Relaxed structures from a DFT study of Al(N(CH3)3) adsorbed on Co(0001)

They can include metastable forms and reference structures, such as a clean host or a free molecule. Learned potentials proposed many of the starting structures, and made any amorphous part.

A slab (AlC3Co64H9N, net moment 102.7 μB), relaxed in rev-vdW-DF2 with the first 32 atoms held:
78
Lattice="9.913 0 0 -4.9565 8.5849 0 0 0 25" pbc="T T F"
Co 0 1.431 6
Co 2.478 1.431 6
Co 4.957 1.431 6
Co 7.435 1.431 6
Co -1.239 3.577 6
Co 1.239 3.577 6
Co 3.717 3.577 6
Co 6.196 3.577 6
Co -2.478 5.723 6
Co 0 5.723 6
Co 2.478 5.723 6
Co 4.957 5.723 6
Co -3.717 7.87 6
Co -1.239 7.87 6
Co 1.239 7.87 6
Co 3.717 7.87 6
Co 1.239 0.715 8.001
Co 3.717 0.715 8.001
Co 6.196 0.715 8.001
Co 8.674 0.715 8.001
Co 0 2.862 8.001
Co 2.478 2.862 8.001
Co 4.957 2.862 8.001
Co 7.435 2.862 8.001
Co -1.239 5.008 8.001
Co 1.239 5.008 8.001
Co 3.717 5.008 8.001
Co 6.196 5.008 8.001
Co -2.478 7.154 8.001
Co 0 7.154 8.001
Co 2.478 7.154 8.001
Co 4.957 7.154 8.001
Co 0.01 1.417 10.025
Co 2.479 1.415 10.021
Co 4.96 1.429 10.043
Co 7.442 1.429 10.045
Co -1.241 3.585 10.025
Co 1.243 3.574 10.044
Co 3.731 3.585 10.022
Co 6.201 3.576 10.043
Co -0.009 5.722 10.023
Co 2.496 5.722 10.024
Co -1.235 7.865 10.042
Co 1.245 7.864 10.045
Co 3.723 7.866 10.042
Co -2.474 5.72 10.058
Co 4.962 5.721 10.057
Co -3.713 7.866 10.057
Co 1.242 0.735 12.011
Co 3.72 0.711 11.987
Co 6.197 0.715 11.987
Co 8.675 0.71 11.989
Co -0.062 2.822 11.962
Co 2.547 2.822 11.953
Co 4.962 2.861 11.987
Co 7.434 2.862 11.988
Co -1.218 4.996 12.012
Co 3.701 4.995 12.011
Co 6.197 5.005 11.997
Co 1.242 5.083 11.958
Co -2.475 7.154 11.996
Co -0.001 7.155 11.987
Co 2.484 7.156 11.988
Co 4.957 7.154 11.996
Al 1.253 3.576 13.71
H 2.349 1.69 15.743
N 1.372 3.57 15.735
H 3.472 3.847 15.68
H 2.52 5.352 15.747
H 0.571 1.611 15.858
H -0.734 3.669 15.947
H 0.091 5.25 15.9
C 2.591 4.325 16.129
C 1.462 2.159 16.192
C 0.154 4.222 16.282
H 2.684 4.335 17.228
H 1.534 2.126 17.293
H 0.197 4.232 17.384

A slab (AlC3Co64H9N, net moment 103 μB), relaxed in rev-vdW-DF2 with the first 32 atoms held:
78
Lattice="9.913 0 0 -4.9565 8.5849 0 0 0 25" pbc="T T F"
Co 0 1.431 6
Co 2.478 1.431 6
Co 4.957 1.431 6
Co 7.435 1.431 6
Co -1.239 3.577 6
Co 1.239 3.577 6
Co 3.717 3.577 6
Co 6.196 3.577 6
Co -2.478 5.723 6
Co 0 5.723 6
Co 2.478 5.723 6
Co 4.957 5.723 6
Co -3.717 7.87 6
Co -1.239 7.87 6
Co 1.239 7.87 6
Co 3.717 7.87 6
Co 1.239 0.715 8.001
Co 3.717 0.715 8.001
Co 6.196 0.715 8.001
Co 8.674 0.715 8.001
Co 0 2.862 8.001
Co 2.478 2.862 8.001
Co 4.957 2.862 8.001
Co 7.435 2.862 8.001
Co -1.239 5.008 8.001
Co 1.239 5.008 8.001
Co 3.717 5.008 8.001
Co 6.196 5.008 8.001
Co -2.478 7.154 8.001
Co 0 7.154 8.001
Co 2.478 7.154 8.001
Co 4.957 7.154 8.001
Co 0.006 1.428 10.045
Co 2.481 1.429 10.049
Co 4.962 1.417 10.022
Co 7.443 1.429 10.048
Co -1.233 3.572 10.047
Co 1.245 3.572 10.049
Co 3.719 3.573 10.029
Co 6.203 3.572 10.028
Co -2.462 5.726 10.019
Co 0.006 5.72 10.045
Co 2.475 5.726 10.022
Co 4.96 5.724 10.028
Co -3.714 7.868 10.048
Co -1.235 7.868 10.044
Co 1.245 7.867 10.045
Co 3.725 7.868 10.049
Co 1.24 0.714 11.99
Co 3.718 0.713 11.989
Co 6.199 0.714 11.989
Co 8.676 0.715 11.99
Co 4.957 2.801 11.962
Co 0.001 2.861 11.99
Co 2.497 2.87 12.016
Co 7.419 2.872 12.013
Co -1.236 5.007 11.988
Co 1.239 5.007 11.989
Co 3.667 5.037 11.963
Co 6.252 5.039 11.954
Co 4.959 7.133 12.016
Co -2.476 7.155 11.989
Co 0.003 7.153 11.992
Co 2.48 7.155 11.989
Al 4.965 4.298 13.73
H 7.181 4.217 15.727
H 5.9 6.286 15.747
H 6.342 2.646 15.803
N 5.065 4.338 15.755
H 4.12 6.233 15.841
H 3.909 2.571 15.928
H 2.97 4.087 15.944
C 6.332 3.681 16.172
C 5.046 5.758 16.193
C 3.892 3.605 16.296
H 6.413 3.69 17.272
H 5.102 5.81 17.294
H 3.922 3.613 17.399

A slab (AlC3Co64H9N, net moment 102.7 μB), relaxed in rev-vdW-DF2 with the first 32 atoms held:
78
Lattice="9.913 0 0 -4.9565 8.5849 0 0 0 25" pbc="T T F"
Co 0 1.431 6
Co 2.478 1.431 6
Co 4.957 1.431 6
Co 7.435 1.431 6
Co -1.239 3.577 6
Co 1.239 3.577 6
Co 3.717 3.577 6
Co 6.196 3.577 6
Co -2.478 5.723 6
Co 0 5.723 6
Co 2.478 5.723 6
Co 4.957 5.723 6
Co -3.717 7.87 6
Co -1.239 7.87 6
Co 1.239 7.87 6
Co 3.717 7.87 6
Co 1.239 0.715 8.001
Co 3.717 0.715 8.001
Co 6.196 0.715 8.001
Co 8.674 0.715 8.001
Co 0 2.862 8.001
Co 2.478 2.862 8.001
Co 4.957 2.862 8.001
Co 7.435 2.862 8.001
Co -1.239 5.008 8.001
Co 1.239 5.008 8.001
Co 3.717 5.008 8.001
Co 6.196 5.008 8.001
Co -2.478 7.154 8.001
Co 0 7.154 8.001
Co 2.478 7.154 8.001
Co 4.957 7.154 8.001
Co 0 1.415 10.022
Co 2.482 1.429 10.043
Co 4.964 1.429 10.045
Co 7.445 1.416 10.024
Co -1.235 3.575 10.044
Co 1.253 3.585 10.022
Co 3.723 3.576 10.042
Co 6.193 3.585 10.023
Co -2.486 5.721 10.024
Co 0.017 5.722 10.025
Co -3.714 7.865 10.043
Co -1.234 7.864 10.045
Co 1.245 7.866 10.042
Co 2.484 5.721 10.057
Co 4.961 5.721 10.058
Co 3.722 7.866 10.057
Co 1.242 0.711 11.987
Co 3.719 0.715 11.987
Co 6.197 0.71 11.988
Co 8.676 0.736 12.011
Co 0.067 2.822 11.954
Co 7.371 2.822 11.958
Co 2.484 2.861 11.986
Co 4.955 2.862 11.988
Co 1.223 4.996 12.011
Co 3.719 5.005 11.996
Co 6.216 4.996 12.012
Co -1.236 5.082 11.961
Co -2.479 7.155 11.987
Co 0.006 7.156 11.989
Co 2.479 7.154 11.996
Co 4.96 7.154 11.997
Al -1.233 3.57 13.709
H -0.641 1.439 15.709
H 0.929 3.299 15.744
N -1.181 3.489 15.736
H 7.518 1.751 15.772
H 0.328 4.974 15.837
H 6.693 4.04 15.896
H -2.07 5.403 15.922
C 8.496 2.08 16.149
C 0.16 3.946 16.186
C -2.245 4.376 16.272
H 8.523 2.005 17.249
H 0.218 3.907 17.286
H -2.236 4.348 17.375

A slab (AlC3Co64H9N, net moment 103 μB), relaxed in rev-vdW-DF2 with the first 32 atoms held:
78
Lattice="9.913 0 0 -4.9565 8.5849 0 0 0 25" pbc="T T F"
Co 0 1.431 6
Co 2.478 1.431 6
Co 4.957 1.431 6
Co 7.435 1.431 6
Co -1.239 3.577 6
Co 1.239 3.577 6
Co 3.717 3.577 6
Co 6.196 3.577 6
Co -2.478 5.723 6
Co 0 5.723 6
Co 2.478 5.723 6
Co 4.957 5.723 6
Co -3.717 7.87 6
Co -1.239 7.87 6
Co 1.239 7.87 6
Co 3.717 7.87 6
Co 1.239 0.715 8.001
Co 3.717 0.715 8.001
Co 6.196 0.715 8.001
Co 8.674 0.715 8.001
Co 0 2.862 8.001
Co 2.478 2.862 8.001
Co 4.957 2.862 8.001
Co 7.435 2.862 8.001
Co -1.239 5.008 8.001
Co 1.239 5.008 8.001
Co 3.717 5.008 8.001
Co 6.196 5.008 8.001
Co -2.478 7.154 8.001
Co 0 7.154 8.001
Co 2.478 7.154 8.001
Co 4.957 7.154 8.001
Co 0.003 1.429 10.049
Co 2.482 1.428 10.044
Co 4.963 1.427 10.045
Co 7.442 1.429 10.049
Co -1.234 3.574 10.045
Co 1.242 3.576 10.047
Co 3.723 3.561 10.017
Co 6.203 3.575 10.046
Co -2.472 5.718 10.047
Co 0.005 5.718 10.049
Co 2.479 5.722 10.028
Co 4.965 5.721 10.027
Co -3.702 7.872 10.021
Co -1.233 7.866 10.045
Co 1.237 7.871 10.025
Co 3.721 7.87 10.03
Co 3.718 4.944 11.949
Co 1.242 0.717 11.989
Co 3.72 0.715 11.992
Co 6.197 0.717 11.989
Co 8.676 0.697 12.016
Co 0.002 2.862 11.99
Co 2.48 2.86 11.988
Co 4.959 2.861 11.988
Co 7.436 2.862 11.99
Co -1.238 5.007 11.99
Co 1.259 5.016 12.015
Co 6.178 5.017 12.011
Co -2.474 7.152 11.989
Co 0 7.152 11.99
Co 2.431 7.182 11.973
Co 5.011 7.185 11.961
Al 3.733 6.42 13.735
H 5.092 4.411 15.457
H 2.668 4.38 15.618
H 5.982 5.943 15.643
N 3.87 6.12 15.739
H 1.77 5.888 15.935
C 5.122 5.362 16.005
H 4.764 8.012 16.061
C 2.687 5.33 16.17
H 2.983 7.992 16.188
C 3.901 7.437 16.424
H 5.219 5.175 17.088
H 2.742 5.136 17.255
H 3.98 7.292 17.515

A slab (AlC3Co64H9N, net moment 102.7 μB), relaxed in rev-vdW-DF2 with the first 32 atoms held:
78
Lattice="9.913 0 0 -4.9565 8.5849 0 0 0 25" pbc="T T F"
Co 0 1.431 6
Co 2.478 1.431 6
Co 4.957 1.431 6
Co 7.435 1.431 6
Co -1.239 3.577 6
Co 1.239 3.577 6
Co 3.717 3.577 6
Co 6.196 3.577 6
Co -2.478 5.723 6
Co 0 5.723 6
Co 2.478 5.723 6
Co 4.957 5.723 6
Co -3.717 7.87 6
Co -1.239 7.87 6
Co 1.239 7.87 6
Co 3.717 7.87 6
Co 1.239 0.715 8.001
Co 3.717 0.715 8.001
Co 6.196 0.715 8.001
Co 8.674 0.715 8.001
Co 0 2.862 8.001
Co 2.478 2.862 8.001
Co 4.957 2.862 8.001
Co 7.435 2.862 8.001
Co -1.239 5.008 8.001
Co 1.239 5.008 8.001
Co 3.717 5.008 8.001
Co 6.196 5.008 8.001
Co -2.478 7.154 8.001
Co 0 7.154 8.001
Co 2.478 7.154 8.001
Co 4.957 7.154 8.001
Co 0.01 1.416 10.024
Co 2.479 1.415 10.022
Co 4.96 1.429 10.043
Co 7.442 1.429 10.045
Co -1.242 3.585 10.023
Co 1.244 3.575 10.044
Co 3.731 3.584 10.022
Co 6.201 3.576 10.042
Co -0.008 5.721 10.024
Co 2.496 5.722 10.024
Co -1.235 7.865 10.043
Co 1.245 7.864 10.045
Co 3.723 7.866 10.042
Co -2.474 5.721 10.058
Co 4.962 5.721 10.057
Co -3.713 7.866 10.057
Co 1.241 0.736 12.011
Co 3.72 0.711 11.987
Co 6.197 0.715 11.987
Co 8.675 0.71 11.988
Co -0.064 2.822 11.958
Co 2.545 2.822 11.955
Co 4.962 2.861 11.986
Co 7.433 2.862 11.988
Co -1.219 4.996 12.012
Co 3.701 4.996 12.011
Co 6.197 5.005 11.996
Co 1.243 5.082 11.96
Co -2.475 7.154 11.996
Co -0.001 7.155 11.987
Co 2.484 7.156 11.989
Co 4.957 7.154 11.996
Al 1.244 3.571 13.71
H 1.892 1.489 15.744
N 1.279 3.518 15.738
H 0.128 1.739 15.79
H 3.395 3.404 15.773
H 2.733 5.058 15.829
H -0.781 3.998 15.868
H 0.32 5.401 15.889
C 1.091 2.107 16.169
C 2.598 4.031 16.194
C 0.178 4.373 16.251
H 1.112 2.048 17.271
H 2.645 4.013 17.296
H 0.174 4.359 17.354
